Relaxed crystal structures

Ba2TmO3F (I4mm), relaxed in r2SCAN:
{"group": "I4mm", "cell": {"a": 4.32, "c": 13.484}, "sites": [["Ba", "2a", 0, 0, 0], ["Ba", "2a", 0, 0, 0.2754], ["Tm", "2a", 0, 0, 0.6278], ["O", "2a", 0, 0, 0.4691], ["O", "4b", 0, 0.5, 0.1469], ["F", "2a", 0, 0, 0.8072]]}

BaB2O3F2 (P63cm), relaxed in r2SCAN:
{"group": "P6_3cm", "cell": {"a": 4.558, "c": 9.678}, "sites": [["Ba", "2a", 0, 0, 0], ["B", "4b", "1/3", "2/3", 0.2474], ["O", "6c", 0.4032, 0, 0.206], ["F", "4b", "1/3", "2/3", 0.4064]]}
